Relaxed point defects in Ba4GaSbO8 (Cmmm)

Each is one defect in a periodic cell, named by the atoms that it adds and removes. Nearby atoms may have rearranged, and its site needn't be the most stable one. Unless it was free, the lattice is the bulk crystal's, which may come from another functional.

O in place of one Ba atom (Ba23Ga6O49Sb6, charge -4), loosely relaxed in r2SCAN:
84
Lattice="0 0 -11.5888 8.7003 -6.5679 -5.7944 -8.7003 -6.5679 -5.7944" pbc="T T T"
Ga -0.01 -13.124 -23.112
O 1.344 -10.01 -18.956
Ba 0.003 -8.674 -17.579
O -2.885 -8.54 -17.475
Ba -5.784 -8.521 -17.42
Ba 5.727 -8.492 -17.378
Ga -2.903 -6.596 -17.402
O 3.025 -8.411 -17.225
O -0.201 -11.352 -17.046
O -4.346 -6.766 -15.952
O -7.158 -6.656 -15.979
O -1.443 -6.555 -15.899
O 7.173 -6.604 -15.933
O 1.397 -6.548 -15.91
O 4.401 -6.49 -15.874
O -5.468 -4.684 -14.721
Ba -0.017 -11.303 -14.477
O -5.803 -8.62 -14.506
O -0.003 -8.599 -14.499
O 5.764 -8.566 -14.503
Ba -2.878 -8.492 -14.513
Ba 2.89 -8.453 -14.525
Sb -5.798 -6.591 -14.528
Sb -0.011 -6.601 -14.516
Sb 5.823 -6.534 -14.476
Ba -2.902 -4.704 -14.494
Ba 2.904 -4.694 -14.477
O 0.001 -4.573 -14.498
O 5.698 -4.555 -14.434
O -7.158 -6.667 -13.066
O -4.358 -6.66 -13.104
O -1.407 -6.595 -13.089
O 1.397 -6.579 -13.098
O 4.363 -6.604 -13.071
O 7.149 -6.66 -13.016
O -0.015 -11.229 -11.73
Ba -5.941 -4.619 -11.705
O -2.941 -4.612 -11.669
Ba -5.787 -8.497 -11.61
O -2.86 -8.512 -11.59
O 2.851 -8.515 -11.615
Ba 5.723 -8.516 -11.582
Ga -2.924 -6.552 -11.609
Ga 2.883 -6.574 -11.585
Ba 5.873 -4.675 -11.611
Ba -0.02 -4.625 -11.643
O 2.878 -4.629 -11.63
O -0.011 -1.937 -11.599
Ba -0.006 -8.536 -11.536
O 1.381 -6.468 -10.159
O -1.468 -6.367 -10.168
O 7.138 -6.755 -10.058
O -7.199 -6.655 -10.105
O -4.35 -6.635 -10.093
O 4.369 -6.536 -10.14
O -0.193 -8.376 -8.891
O -5.791 -8.616 -8.698
Ba 2.699 -8.627 -8.681
Ba -2.824 -8.502 -8.701
Sb -5.791 -6.6 -8.718
Sb 5.736 -6.621 -8.684
Sb -0.047 -6.47 -8.741
Ba -2.964 -4.656 -8.721
Ba 2.895 -4.701 -8.71
O -5.802 -4.587 -8.705
O 5.796 -4.595 -8.698
O -0.004 -4.473 -8.702
Ba -0.007 -1.786 -8.701
O 5.697 -8.625 -8.639
O -7.202 -6.624 -7.307
O -4.394 -6.577 -7.298
O 7.158 -6.622 -7.273
O -1.464 -6.456 -7.314
O 1.372 -6.525 -7.309
O 4.348 -6.526 -7.272
Ga 2.89 -6.543 -5.794
Ba -5.865 -4.678 -5.778
Ba -0.023 -4.662 -5.802
Ba 5.87 -4.659 -5.758
O -2.945 -4.643 -5.793
O 2.871 -4.618 -5.8
O -0.003 -1.965 -5.809
Ga -0.024 -0.026 -5.846
Ba -0.02 -1.892 -2.884

O in place of one Ba atom (Ba23Ga6O49Sb6, charge -1, atomic moments summing to 0.9 μB), loosely relaxed in r2SCAN:
84
Lattice="0 0 -11.5888 8.7003 -6.5679 -5.7944 -8.7003 -6.5679 -5.7944" pbc="T T T"
Ba -0.01 -11.183 -20.215
O -0.006 -11.202 -17.387
Ba -5.771 -8.517 -17.384
O -2.922 -8.507 -17.391
Ba -0.008 -8.458 -17.388
O 2.905 -8.51 -17.39
Ba 5.758 -8.519 -17.382
Ga 2.873 -6.572 -17.383
O 7.265 -6.56 -15.959
O -7.277 -6.534 -15.957
O -4.419 -6.565 -15.919
O 4.404 -6.564 -15.922
O -1.432 -6.535 -15.914
O 1.418 -6.54 -15.908
Ba -0.005 -11.184 -14.565
O -0.013 -8.559 -14.64
O -5.861 -8.56 -14.526
O 5.841 -8.564 -14.523
Sb -5.83 -6.556 -14.519
Sb -0.01 -6.598 -14.465
Sb 5.817 -6.561 -14.524
Ba -2.912 -4.683 -14.495
Ba 2.902 -4.681 -14.493
O -5.849 -4.551 -14.53
O -0.003 -4.575 -14.491
O 5.838 -4.556 -14.53
Ba 2.856 -8.455 -14.418
Ba -2.875 -8.437 -14.434
O -7.238 -6.554 -13.097
O 7.226 -6.555 -13.1
O -4.438 -6.538 -13.116
O -1.472 -6.533 -13.122
O 1.456 -6.536 -13.121
O 4.425 -6.536 -13.118
O 0.375 -10.111 -12.028
Ba -5.814 -8.451 -11.588
O -3.099 -8.485 -11.595
O 3.095 -8.477 -11.587
Ba 5.801 -8.451 -11.592
Ga -2.81 -6.609 -11.592
Ga 2.798 -6.604 -11.59
Ga 8.693 -6.565 -11.596
Ba -0.005 -4.761 -11.59
Ba -5.77 -4.651 -11.589
O -2.921 -4.667 -11.592
O 2.909 -4.661 -11.592
Ba 5.761 -4.65 -11.591
O 0.005 -2.083 -11.611
Ga 0.004 -0.204 -11.609
O -0.186 -11.155 -11.385
O -7.241 -6.555 -10.086
O -4.436 -6.55 -10.067
O 7.222 -6.558 -10.091
O -1.472 -6.539 -10.066
O 1.458 -6.537 -10.067
O 4.423 -6.535 -10.064
Ba -2.885 -8.446 -8.755
Ba 2.863 -8.44 -8.753
Sb -5.832 -6.553 -8.666
Sb -0.007 -6.601 -8.726
Sb 5.818 -6.553 -8.664
Ba -2.912 -4.681 -8.698
Ba 2.892 -4.683 -8.691
O -5.832 -4.554 -8.673
O -0.009 -4.579 -8.697
O 5.834 -4.548 -8.655
Ba -0.007 -1.914 -8.689
O -5.875 -8.556 -8.641
O -0.011 -8.567 -8.565
O 5.844 -8.557 -8.649
O -4.426 -6.563 -7.261
O 4.409 -6.559 -7.261
O -1.433 -6.544 -7.28
O 1.414 -6.544 -7.277
O -7.284 -6.5 -7.224
O 7.267 -6.524 -7.229
Ga -2.888 -6.569 -5.797
Ba -0.008 -4.659 -5.801
Ba -5.744 -4.576 -5.799
O -2.929 -4.619 -5.804
O 2.911 -4.621 -5.797
Ba 5.731 -4.567 -5.789
O -0.005 -1.923 -5.803
Ba -0.01 -1.912 -2.919

O in place of one Ba atom (Ba23Ga6O49Sb6, charge -3, atomic moments summing to 0.8 μB), loosely relaxed in r2SCAN:
84
Lattice="0 0 -11.5888 8.7003 -6.5679 -5.7944 -8.7003 -6.5679 -5.7944" pbc="T T T"
Ga -0.004 -13.112 -23.104
O 0.95 -10.335 -19.024
Ba -0.022 -8.576 -17.512
Ba -5.781 -8.517 -17.409
O -2.862 -8.524 -17.437
Ba 5.75 -8.498 -17.396
O 2.934 -8.462 -17.341
O -0.066 -11.294 -17.126
O -7.16 -6.622 -15.964
O -4.356 -6.691 -15.938
O -1.43 -6.556 -15.903
O 1.399 -6.567 -15.913
O 4.381 -6.558 -15.892
O 7.166 -6.601 -15.946
O -5.522 -4.631 -14.626
Ba -0.014 -11.303 -14.485
O -5.79 -8.596 -14.516
O -0.014 -8.596 -14.517
O 5.782 -8.569 -14.508
Ba -2.895 -8.48 -14.502
Ba 2.887 -8.465 -14.513
Sb -5.808 -6.567 -14.512
Sb -0.007 -6.594 -14.507
Sb 5.824 -6.541 -14.485
Ba -2.902 -4.695 -14.497
Ba 2.903 -4.699 -14.475
O 0.007 -4.571 -14.496
O 5.67 -4.569 -14.469
O -4.364 -6.64 -13.091
O -1.407 -6.587 -13.087
O 1.4 -6.592 -13.091
O 4.368 -6.618 -13.076
O -7.148 -6.68 -13.04
O 7.162 -6.634 -13.026
O -0.007 -11.223 -11.746
Ba -5.912 -4.639 -11.677
O -2.941 -4.613 -11.655
Ba -5.772 -8.512 -11.601
O -2.863 -8.509 -11.584
O 2.848 -8.521 -11.58
Ba 5.746 -8.511 -11.584
Ga -2.913 -6.553 -11.606
Ga 2.889 -6.581 -11.575
Ba 5.875 -4.677 -11.634
Ba -0.007 -4.619 -11.641
O 2.905 -4.636 -11.626
O -0.007 -1.925 -11.595
Ba -0.013 -8.542 -11.542
O -1.453 -6.405 -10.161
O 7.148 -6.658 -10.083
O -7.18 -6.644 -10.107
O -4.355 -6.607 -10.104
O 4.343 -6.581 -10.117
O 1.399 -6.473 -10.146
O -0.107 -8.384 -8.854
O -5.769 -8.615 -8.698
O 5.724 -8.617 -8.683
Ba -2.803 -8.511 -8.706
Sb -5.779 -6.603 -8.708
Sb 5.738 -6.612 -8.693
Sb -0.035 -6.465 -8.736
Ba -2.947 -4.656 -8.709
Ba 2.902 -4.686 -8.705
O -5.791 -4.586 -8.713
O 5.766 -4.588 -8.701
O -0.004 -4.473 -8.707
Ba -0.002 -1.78 -8.709
Ba 2.656 -8.631 -8.612
O -7.191 -6.62 -7.305
O -4.377 -6.584 -7.294
O 4.34 -6.567 -7.284
O 7.155 -6.617 -7.287
O -1.447 -6.476 -7.305
O 1.377 -6.523 -7.302
Ga 0.002 -0.012 -5.889
Ga -2.914 -6.577 -5.81
Ga 2.897 -6.555 -5.801
Ba -5.86 -4.67 -5.774
Ba 5.867 -4.661 -5.765
O -2.934 -4.634 -5.796
Ba -0.013 -4.642 -5.802
O 2.889 -4.63 -5.796
O -0.013 -1.949 -5.797
Ba -0.018 -1.877 -2.901

O in place of one Ga atom (Ba24Ga5O49Sb6, charge +1, atomic moments summing to 1.7 μB), loosely relaxed in r2SCAN:
84
Lattice="0 0 -11.5888 8.7003 -6.5679 -5.7944 -8.7003 -6.5679 -5.7944" pbc="T T T"
Ba 0.091 -11.231 -20.098
Ba 5.784 -8.484 -17.469
O -0.007 -11.216 -17.368
O -2.896 -8.515 -17.381
Ba -0.018 -8.502 -17.365
O 2.918 -8.497 -17.376
Ba -5.832 -8.433 -17.374
O 7.475 -6.419 -16.191
O -4.331 -6.57 -15.861
O -1.39 -6.583 -15.904
O 1.431 -6.588 -15.899
O 4.494 -6.552 -15.934
O -7.117 -6.574 -15.772
O 5.936 -8.489 -14.638
Ba -0.015 -11.315 -14.487
O 0.019 -8.606 -14.479
Ba -2.884 -8.472 -14.497
Ba 2.87 -8.487 -14.51
Sb 0.009 -6.588 -14.497
Ba -2.865 -4.68 -14.483
Ba 2.839 -4.66 -14.478
O 0.019 -4.575 -14.479
O 5.838 -4.579 -14.536
O -5.736 -8.588 -14.414
Sb -5.738 -6.573 -14.42
Sb 5.715 -6.537 -14.414
O -5.735 -4.558 -14.409
O 7.236 -6.556 -13.194
O -1.387 -6.599 -13.068
O 1.411 -6.602 -13.073
O 4.347 -6.602 -13.062
O -7.162 -6.571 -12.988
O -4.332 -6.574 -13.028
Ba -5.8 -8.505 -11.567
O -2.88 -8.525 -11.581
Ba -0.024 -8.454 -11.583
O 2.861 -8.545 -11.607
Ba 5.825 -8.529 -11.586
Ga -2.917 -6.583 -11.582
Ga 2.875 -6.596 -11.586
Ba -0.014 -4.748 -11.593
O 2.871 -4.65 -11.612
Ba -5.75 -4.628 -11.563
O -2.869 -4.639 -11.578
Ba 5.782 -4.609 -11.575
O -0.015 -2.295 -11.563
Ga -8.633 -6.584 -11.519
O -0.24 -11.177 -11.364
O -0.27 -12.53 -11.289
O 4.35 -6.582 -10.178
O 7.189 -6.572 -10.177
O -7.208 -6.569 -10.106
O -4.363 -6.572 -10.105
O -1.413 -6.592 -10.098
O 1.383 -6.601 -10.112
O 5.742 -8.59 -8.782
Sb 5.742 -6.576 -8.765
Ba 2.859 -4.667 -8.753
O 5.73 -4.56 -8.778
O -5.767 -8.582 -8.707
O -0.001 -8.588 -8.682
Ba -2.892 -8.473 -8.691
Ba 2.888 -8.489 -8.729
Sb -5.767 -6.565 -8.691
Sb -0.011 -6.582 -8.673
Ba -2.868 -4.668 -8.708
O 0.004 -4.577 -8.691
O -5.741 -4.548 -8.72
Ba 0.075 -1.881 -8.685
O 4.297 -6.571 -7.357
O 7.086 -6.572 -7.383
O -4.334 -6.565 -7.283
O -1.413 -6.574 -7.27
O 1.398 -6.585 -7.273
O -7.139 -6.535 -7.324
Ga 2.83 -6.585 -5.877
Ba 5.609 -4.615 -5.894
Ga -2.893 -6.579 -5.805
Ba -5.752 -4.711 -5.772
O 2.89 -4.663 -5.792
O -2.901 -4.637 -5.792
Ba -0.013 -4.635 -5.784
O -0.012 -1.937 -5.806
Ba -0.004 -1.839 -2.822

O in place of one Ga atom (Ba24Ga5O49Sb6, charge -1, atomic moments summing to 1.7 μB), loosely relaxed in r2SCAN:
84
Lattice="0 0 -11.5888 8.7003 -6.5679 -5.7944 -8.7003 -6.5679 -5.7944" pbc="T T T"
Ba -0.001 -11.324 -20.422
Ga 0 -13.109 -17.389
O 0.001 -11.184 -17.378
O -2.912 -8.495 -17.387
Ba 0 -8.523 -17.387
O 2.907 -8.495 -17.388
Ba -5.734 -8.428 -17.388
Ba 5.727 -8.429 -17.382
O -4.33 -6.566 -15.881
O -1.406 -6.561 -15.921
O 1.405 -6.561 -15.92
O 4.326 -6.565 -15.878
O -7.112 -6.61 -15.821
O 7.111 -6.607 -15.819
O -0.001 -8.569 -14.505
Ba -2.877 -8.465 -14.478
Ba 2.878 -8.468 -14.479
Sb -5.757 -6.567 -14.454
Sb -0.001 -6.563 -14.524
Sb 5.756 -6.566 -14.453
Ba -2.898 -4.658 -14.502
Ba 2.899 -4.655 -14.503
O -5.764 -4.549 -14.465
O 0.002 -4.544 -14.497
O 5.763 -4.549 -14.461
Ba 0 -11.311 -14.369
O -5.725 -8.587 -14.429
O 5.723 -8.586 -14.427
O -1.416 -6.555 -13.106
O 1.416 -6.557 -13.107
O -4.355 -6.545 -13.054
O 4.354 -6.544 -13.053
O -7.191 -6.569 -13.04
O 7.19 -6.57 -13.039
O -0.002 -1.003 -11.795
O 0.002 -10.791 -11.586
Ba -5.764 -8.51 -11.594
O -2.881 -8.487 -11.595
O 2.881 -8.486 -11.594
Ba 5.763 -8.509 -11.594
Ba 0 -8.378 -11.594
Ga -2.911 -6.552 -11.597
Ga 2.912 -6.552 -11.596
Ba 0.001 -4.804 -11.597
Ba -5.83 -4.628 -11.601
O -2.863 -4.613 -11.594
O 2.862 -4.612 -11.595
Ba 5.832 -4.629 -11.6
O -0.034 -2.276 -11.393
O -7.189 -6.57 -10.141
O -4.35 -6.55 -10.139
O -1.416 -6.555 -10.081
O 1.417 -6.554 -10.082
O 7.19 -6.572 -10.139
O 4.352 -6.548 -10.137
O -5.738 -8.579 -8.745
O 0 -8.571 -8.685
O 5.736 -8.579 -8.746
Ba -2.875 -8.473 -8.707
Ba 2.874 -8.47 -8.706
Sb -5.748 -6.561 -8.739
Sb 0.001 -6.564 -8.664
Sb 5.751 -6.562 -8.737
Ba -2.888 -4.655 -8.686
Ba 2.889 -4.657 -8.684
O 0 -4.551 -8.678
O -5.75 -4.545 -8.743
O 5.755 -4.546 -8.737
Ba -0.002 -1.821 -8.625
O -7.096 -6.564 -7.365
O 7.103 -6.57 -7.363
O -4.324 -6.564 -7.316
O -1.406 -6.569 -7.266
O 1.407 -6.569 -7.266
O 4.328 -6.565 -7.313
Ga -2.896 -6.55 -5.8
Ga 2.895 -6.55 -5.799
Ba -5.907 -4.709 -5.804
Ba 5.909 -4.712 -5.802
O -2.877 -4.619 -5.8
Ba 0 -4.633 -5.8
O 2.879 -4.62 -5.8
O 0 -1.929 -5.782
Ba 0.002 -1.815 -2.951

O in place of one Ga atom (Ba24Ga5O49Sb6, charge -3), loosely relaxed in r2SCAN:
84
Lattice="0 0 -11.5888 8.7003 -6.5679 -5.7944 -8.7003 -6.5679 -5.7944" pbc="T T T"
Ba 0.004 -11.279 -20.487
Ga 0 -13.042 -17.387
O 0 -11.129 -17.391
O -2.918 -8.492 -17.386
Ba 0.001 -8.514 -17.389
O 2.918 -8.493 -17.386
Ba -6.069 -8.419 -17.387
Ba 6.068 -8.421 -17.385
O -1.416 -6.573 -15.937
O 1.418 -6.575 -15.936
O -4.349 -6.539 -15.883
O 4.349 -6.54 -15.883
O -7.134 -6.551 -15.8
O 7.133 -6.548 -15.799
O 0.004 -4.574 -14.581
O -0.001 -8.566 -14.527
Ba 2.906 -8.451 -14.513
Ba -2.902 -8.449 -14.514
Sb -0.001 -6.567 -14.542
Sb -5.764 -6.535 -14.456
Sb 5.762 -6.534 -14.455
Ba -2.875 -4.64 -14.498
Ba 2.881 -4.639 -14.499
O -5.733 -4.515 -14.453
O 5.737 -4.514 -14.452
O -5.739 -8.557 -14.41
O 5.741 -8.556 -14.408
Ba 0.001 -11.28 -14.284
O -1.438 -6.56 -13.143
O 1.438 -6.562 -13.144
O -4.354 -6.529 -13.061
O 4.352 -6.527 -13.06
O -7.173 -6.509 -13.023
O 7.174 -6.507 -13.024
O 0 -2.444 -12.335
O 0.002 -10.716 -11.595
Ba -5.763 -8.48 -11.594
O -2.908 -8.47 -11.593
O 2.906 -8.47 -11.591
Ba 5.759 -8.478 -11.595
Ba -0.002 -8.339 -11.591
Ga -2.914 -6.545 -11.594
Ga 2.913 -6.546 -11.593
Ba -0.002 -4.829 -11.589
Ba -5.79 -4.582 -11.595
O -2.876 -4.623 -11.592
O 2.871 -4.623 -11.592
Ba 5.786 -4.583 -11.595
O -0.009 -2.425 -10.875
O -7.175 -6.505 -10.165
O 7.174 -6.505 -10.166
O -4.355 -6.53 -10.126
O 4.353 -6.527 -10.126
O -1.441 -6.56 -10.04
O 1.439 -6.561 -10.04
O -5.742 -8.558 -8.779
O 5.74 -8.557 -8.78
O -0.003 -8.568 -8.662
Ba -2.904 -8.45 -8.671
Ba 2.899 -8.449 -8.671
Sb -5.765 -6.537 -8.731
Sb 5.764 -6.535 -8.732
Ba -2.878 -4.637 -8.684
Ba 2.878 -4.639 -8.683
O -5.734 -4.517 -8.734
O 5.737 -4.515 -8.733
Sb 0 -6.569 -8.642
O 0.001 -4.576 -8.604
Ba 0.001 -1.805 -8.544
O -7.135 -6.553 -7.386
O 7.134 -6.553 -7.387
O -4.348 -6.543 -7.305
O 4.35 -6.543 -7.304
O -1.418 -6.576 -7.249
O 1.417 -6.578 -7.248
Ga -2.947 -6.554 -5.8
Ga 2.946 -6.555 -5.798
Ba -5.999 -4.679 -5.8
Ba 5.994 -4.677 -5.799
O -2.877 -4.606 -5.798
Ba 0 -4.641 -5.801
O 2.878 -4.607 -5.798
O -0.002 -1.88 -5.803
Ba 0.001 -1.801 -3.068

O in place of one Sb atom (Ba24Ga6O49Sb5, charge +1, atomic moments summing to 1.7 μB), loosely relaxed in r2SCAN:
84
Lattice="0 0 -11.5888 8.7003 -6.5679 -5.7944 -8.7003 -6.5679 -5.7944" pbc="T T T"
Ba 0.058 -11.274 -20.292
O 2.903 -10.839 -20.25
O -2.837 -8.548 -17.46
O 0.05 -11.228 -17.414
Ba -5.741 -8.465 -17.413
Ba 0.036 -8.48 -17.396
O 2.908 -8.489 -17.406
Ba 5.754 -8.498 -17.386
Ga 2.894 -6.552 -17.368
O -4.19 -6.464 -16.05
O -1.359 -6.58 -15.909
O 1.444 -6.563 -15.899
O 7.219 -6.574 -15.894
O 4.388 -6.549 -15.914
O -6.968 -6.792 -15.638
O -6.002 -7.187 -14.705
O -5.955 -8.632 -14.607
Ba 0.033 -11.226 -14.48
O 0.018 -8.573 -14.479
O 5.783 -8.56 -14.489
Ba 2.906 -8.47 -14.495
Ba -2.937 -8.391 -14.549
Sb 0.025 -6.565 -14.484
Sb 5.786 -6.555 -14.49
Ba -2.962 -4.748 -14.467
Ba 2.898 -4.661 -14.504
O 0.015 -4.562 -14.488
O 5.804 -4.555 -14.504
O -1.356 -6.567 -13.055
O 1.442 -6.565 -13.075
O 4.362 -6.555 -13.09
O 7.161 -6.567 -13.051
O -4.157 -6.795 -12.852
O -7.41 -6.339 -12.85
O -2.963 -8.481 -11.655
Ba 0.068 -8.5 -11.6
O 2.891 -8.496 -11.577
Ba 5.751 -8.5 -11.584
Ba -5.867 -8.401 -11.625
Ga 2.9 -6.554 -11.631
Ba -5.749 -4.696 -11.638
O -2.854 -4.561 -11.557
Ba 0.026 -4.6 -11.598
O 2.911 -4.615 -11.588
Ba 5.769 -4.632 -11.615
O 0.009 -1.895 -11.559
O 0.093 -11.296 -11.496
Ga 8.615 -6.627 -11.52
Ga -2.813 -6.484 -11.534
O -4.387 -6.554 -10.073
O -1.422 -6.598 -10.129
O 1.403 -6.542 -10.112
O 4.379 -6.548 -10.115
O 7.218 -6.533 -10.109
O -7.244 -6.577 -10.047
O -5.8 -8.571 -8.691
O 0.005 -8.558 -8.707
Ba -2.905 -8.465 -8.68
O 5.809 -8.545 -8.702
Ba 2.896 -8.377 -8.692
Sb -5.805 -6.561 -8.677
Sb -0.01 -6.556 -8.704
Sb 5.787 -6.547 -8.711
Ba -2.919 -4.662 -8.684
Ba 2.887 -4.699 -8.705
O -5.822 -4.558 -8.672
O -0.022 -4.555 -8.712
O 5.799 -4.546 -8.702
Ba -0.071 -1.875 -8.639
O -4.378 -6.57 -7.29
O -1.413 -6.558 -7.293
O 1.411 -6.545 -7.294
O 4.388 -6.536 -7.292
O 7.201 -6.531 -7.295
O -7.204 -6.585 -7.232
Ga 8.56 -6.592 -5.921
Ga -2.848 -6.592 -5.836
O -2.874 -4.62 -5.807
Ba 0.005 -4.642 -5.782
O 2.915 -4.608 -5.818
Ba 5.745 -4.638 -5.797
O -0.054 -1.981 -5.766
Ba -5.773 -4.708 -5.702
Ba -0.004 -1.92 -2.906

O in place of one Sb atom (Ba24Ga6O49Sb5, charge -1, atomic moments summing to 1.8 μB), loosely relaxed in r2SCAN:
84
Lattice="0 0 -11.5888 8.7003 -6.5679 -5.7944 -8.7003 -6.5679 -5.7944" pbc="T T T"
O 2.926 -10.844 -20.254
Ba 0.133 -11.328 -20.224
O -2.818 -8.558 -17.485
Ba -5.703 -8.482 -17.435
Ba 0.013 -8.498 -17.386
O 2.904 -8.483 -17.4
Ba 5.739 -8.517 -17.388
O -0.068 -11.162 -17.303
O -4.194 -6.579 -16.097
O -1.356 -6.574 -15.91
O 1.447 -6.563 -15.893
O 4.387 -6.556 -15.914
O 7.225 -6.583 -15.881
O -7.006 -6.837 -15.687
O -6.061 -7.206 -14.713
Ba 0.016 -11.214 -14.509
O 0.021 -8.574 -14.477
O 5.774 -8.564 -14.487
Ba 2.899 -8.482 -14.498
Ba -2.983 -8.348 -14.516
Sb 0.021 -6.566 -14.483
Sb 5.781 -6.556 -14.489
Ba -3.045 -4.774 -14.491
Ba 2.894 -4.655 -14.51
O 0.029 -4.563 -14.48
O 5.791 -4.56 -14.501
O -1.361 -6.569 -13.064
O 1.436 -6.571 -13.074
O 4.349 -6.559 -13.096
O 7.141 -6.565 -13.045
O -7.424 -6.576 -12.877
O -4.219 -6.623 -12.918
Ba -5.825 -8.372 -11.672
Ba -5.802 -4.751 -11.732
O -2.841 -8.541 -11.553
Ba 0.027 -8.515 -11.585
O 2.894 -8.497 -11.582
Ba 5.756 -8.502 -11.569
Ga 2.893 -6.558 -11.628
Ga -2.879 -6.549 -11.583
Ba -0.007 -4.613 -11.595
O 2.898 -4.62 -11.59
Ba 5.802 -4.629 -11.598
O -0.017 -1.908 -11.578
O 0.111 -11.312 -11.458
Ga 8.645 -6.576 -11.539
O -2.83 -4.578 -11.532
O -4.409 -6.564 -10.095
O -1.417 -6.569 -10.116
O 1.395 -6.544 -10.117
O 4.372 -6.539 -10.109
O 7.203 -6.547 -10.085
O -7.255 -6.576 -10.044
O 2.736 -2.087 -8.844
O -5.814 -8.575 -8.695
O 0.005 -8.569 -8.7
Ba -2.899 -8.469 -8.72
O 5.796 -8.541 -8.673
Ba 2.896 -8.394 -8.694
Sb -5.812 -6.563 -8.685
Sb -0.015 -6.562 -8.7
Sb 5.781 -6.54 -8.699
Ba -2.928 -4.669 -8.709
Ba 2.878 -4.709 -8.711
O -5.83 -4.563 -8.668
O -0.007 -4.554 -8.696
O 5.774 -4.534 -8.686
Ba -0.072 -1.879 -8.591
O -4.372 -6.571 -7.322
O -1.418 -6.563 -7.294
O 1.406 -6.541 -7.291
O 4.38 -6.531 -7.283
O 7.197 -6.517 -7.283
O -7.207 -6.591 -7.229
Ga 8.569 -6.601 -5.911
O -2.833 -4.59 -5.868
Ga -2.862 -6.575 -5.843
Ga 2.887 -6.551 -5.785
Ba -0.014 -4.642 -5.777
O 2.909 -4.609 -5.82
Ba 5.761 -4.617 -5.778
Ba -5.741 -4.733 -5.656
O -0.116 -1.987 -5.706
Ba -0.016 -1.921 -2.919

O in place of one Sb atom (Ba24Ga6O49Sb5, charge -3), loosely relaxed in r2SCAN:
84
Lattice="0 0 -11.5888 8.7003 -6.5679 -5.7944 -8.7003 -6.5679 -5.7944" pbc="T T T"
Ba 0.248 -11.341 -20.349
O 2.89 -10.77 -20.266
O 0.113 -11.312 -17.515
O -2.766 -8.575 -17.468
Ba 0.031 -8.509 -17.403
O 2.904 -8.472 -17.375
Ba 5.767 -8.498 -17.407
Ga -2.886 -6.58 -17.377
Ba -5.838 -8.344 -17.253
Ga 2.902 -6.545 -17.335
O -7.477 -6.578 -16.169
O -4.201 -6.642 -16.06
O -1.352 -6.57 -15.906
O 1.442 -6.558 -15.898
O 7.124 -6.553 -15.943
O 4.345 -6.546 -15.869
Ba 0.034 -11.199 -14.483
O 0.043 -8.563 -14.502
O 5.767 -8.554 -14.482
Ba 2.908 -8.481 -14.48
Sb 0.024 -6.553 -14.492
Sb 5.791 -6.544 -14.49
Ba -3.147 -4.778 -14.475
O 0.053 -4.551 -14.5
Ba 2.905 -4.638 -14.468
O 5.784 -4.549 -14.467
Ba -3.01 -8.322 -14.437
O -6.102 -7.329 -14.183
O -7.096 -6.86 -13.19
O -1.327 -6.566 -13.057
O 7.226 -6.586 -13.097
O 1.466 -6.549 -13.093
O 4.395 -6.545 -13.066
O -4.117 -6.572 -12.814
Ba -5.732 -4.753 -11.817
O -0.111 -11.108 -11.742
O -0.145 -2.001 -11.727
Ba 0.017 -8.498 -11.587
O 2.914 -8.462 -11.596
Ba 5.753 -8.507 -11.578
Ba -5.661 -8.449 -11.568
Ga 2.901 -6.537 -11.615
Ba -0.022 -4.618 -11.614
O 2.923 -4.597 -11.578
Ba 5.801 -4.611 -11.615
Ga 8.615 -6.617 -11.503
Ga -2.834 -6.547 -11.517
O -2.778 -4.537 -11.452
O -2.776 -8.571 -11.449
O -7.191 -6.597 -10.161
O -1.41 -6.55 -10.083
O 1.395 -6.516 -10.114
O 4.413 -6.512 -10.128
O 7.221 -6.497 -10.108
O -4.35 -6.562 -10.035
Ba -0.036 -1.85 -8.835
O -5.802 -8.57 -8.686
Ba -2.879 -8.466 -8.658
O 0.007 -8.548 -8.687
O 5.818 -8.525 -8.72
Ba 2.903 -8.349 -8.691
Sb -5.803 -6.553 -8.696
Sb -0.008 -6.546 -8.686
Sb 5.798 -6.527 -8.701
Ba -2.927 -4.657 -8.664
Ba 2.888 -4.742 -8.677
O -5.821 -4.553 -8.713
O -0.004 -4.54 -8.688
O 5.788 -4.518 -8.705
O 2.662 -2.241 -8.471
O -7.257 -6.569 -7.364
O -4.412 -6.567 -7.275
O -1.408 -6.549 -7.274
O 1.388 -6.523 -7.253
O 4.409 -6.516 -7.268
O 7.217 -6.534 -7.319
Ga 8.646 -6.546 -5.881
O -2.827 -4.579 -5.847
Ba -0.018 -4.608 -5.787
O 2.908 -4.615 -5.783
Ba 5.828 -4.609 -5.782
O -0.068 -1.936 -5.765
Ba -5.807 -4.759 -5.548
Ba -0.012 -1.919 -2.887
